Relaxed point defects in Cu2InAlSe3S (P1)

Each is one defect in a periodic cell, named by the atoms that it adds and removes. Nearby atoms may have rearranged, and its site needn't be the most stable one. Unless it was free, the lattice is the bulk crystal's, which may come from another functional.

One Al vacancy (Al7Cu16In8S8Se24), relaxed in r2SCAN:
63
Lattice="0.0308 -11.2506 -0.0013 11.2237 5.6259 0.0008 28.1058 11.2974 11.2196" pbc="T T T"
Cu 11.248 -5.615 0.042
Cu 5.622 0.01 0.004
Cu 11.226 0.023 0.016
S 12.549 1.436 1.245
Se 4.241 -7.187 1.252
S 6.94 -4.223 1.259
S 12.545 -4.194 1.292
Se 9.838 -1.566 1.255
Se 4.22 -1.549 1.27
S 6.918 1.427 1.259
Se 9.819 4.051 1.292
Cu 16.862 2.665 2.624
Cu 11.167 -2.988 2.697
Cu 16.876 -2.952 2.659
In 8.337 -0.031 2.74
In 13.959 -0.034 2.734
Cu 11.342 2.712 2.697
In 8.449 -5.566 2.818
In 13.848 5.498 2.811
Se 15.48 -4.196 4.201
Se 12.498 -1.56 4.223
Se 18.123 -1.548 4.203
Se 15.485 1.45 4.222
Se 18.091 4.053 4.22
Se 21.091 7.068 4.221
Se 21.211 1.398 4.307
Se 12.361 4.114 4.299
Cu 19.753 2.813 5.525
Cu 13.986 2.904 5.519
Al 16.788 -0.083 5.562
Al 16.715 5.532 5.558
Al 22.373 5.54 5.587
Cu 19.697 -2.779 5.667
Cu 25.277 2.817 5.7
Se 23.923 1.205 6.775
S 20.911 -1.356 6.86
Se 18.308 1.272 6.869
S 20.998 4.246 6.876
S 26.603 4.289 6.871
Se 18.257 6.855 6.873
Se 23.874 6.914 6.886
S 26.553 9.878 6.859
Cu 25.292 -0.043 8.233
In 22.504 2.707 8.232
In 28.009 2.792 8.317
Cu 30.918 5.437 8.289
Cu 25.291 5.517 8.276
In 28.002 8.428 8.317
In 22.279 8.501 8.253
Cu 30.929 11.114 8.278
Se 26.558 1.27 9.84
Se 35.155 4.266 9.795
Se 26.529 6.918 9.836
Se 32.16 6.914 9.8
Se 29.518 9.901 9.833
Se 35.128 9.888 9.826
Se 32.155 12.53 9.84
Se 29.513 4.258 9.86
Al 30.824 2.719 11.199
Cu 33.75 5.69 11.186
Al 30.838 8.385 11.168
Al 36.403 8.37 11.178
Al 36.397 14.031 11.187

One Cu vacancy (Al8Cu15In8S8Se24), relaxed in r2SCAN:
63
Lattice="0.0308 -11.2506 -0.0013 11.2237 5.6259 0.0008 28.1058 11.2974 11.2196" pbc="T T T"
Al 2.717 -8.54 -0.002
Cu 5.664 -5.6 -0.001
S 12.569 -4.167 1.248
Se 9.828 4.049 1.193
Se 4.266 -7.172 1.262
S 6.941 -4.19 1.265
Se 4.21 -1.589 1.267
Se 9.833 -1.573 1.257
S 6.88 1.4 1.258
S 12.535 1.424 1.254
Cu 11.273 -2.959 2.644
Cu 11.205 2.683 2.618
In 8.382 -5.713 2.672
Cu 16.874 -2.961 2.666
In 8.326 -0.044 2.719
In 13.953 -0.035 2.721
Cu 16.859 2.661 2.661
In 13.914 5.625 2.68
Se 15.49 -4.204 4.225
Se 12.484 -1.554 4.227
Se 18.109 -1.552 4.22
Se 15.475 1.433 4.234
Se 21.09 1.425 4.201
Se 12.474 4.068 4.196
Se 18.085 4.066 4.23
Se 21.076 7.061 4.217
Cu 19.681 -2.78 5.617
Al 16.761 -0.092 5.584
Al 22.38 -0.09 5.552
Cu 19.678 2.841 5.607
Cu 25.296 2.847 5.615
Al 16.739 5.538 5.593
Al 22.357 5.543 5.576
Cu 25.279 8.499 5.613
S 20.994 -1.365 6.858
Se 18.276 1.27 6.88
Se 23.902 1.253 6.868
S 26.603 4.249 6.877
S 20.97 4.26 6.867
Se 18.263 6.89 6.892
Se 23.882 6.897 6.87
S 26.582 9.885 6.89
Cu 25.355 -0.079 8.301
In 22.394 2.791 8.328
Cu 25.299 5.493 8.261
Cu 30.925 5.499 8.261
In 22.374 8.424 8.347
Cu 30.868 11.068 8.297
In 27.977 2.761 8.39
In 28.031 8.449 8.387
Se 29.546 4.27 9.828
Se 35.168 4.261 9.829
Se 26.518 6.895 9.825
Se 32.163 6.89 9.83
Se 35.125 9.901 9.829
Se 32.114 12.531 9.825
Se 26.58 1.244 9.899
Se 29.484 9.922 9.896
Al 30.787 8.382 11.145
Al 36.433 8.355 11.145
Cu 28.115 5.686 11.215
Cu 33.681 11.301 11.217
Al 36.403 13.984 11.217
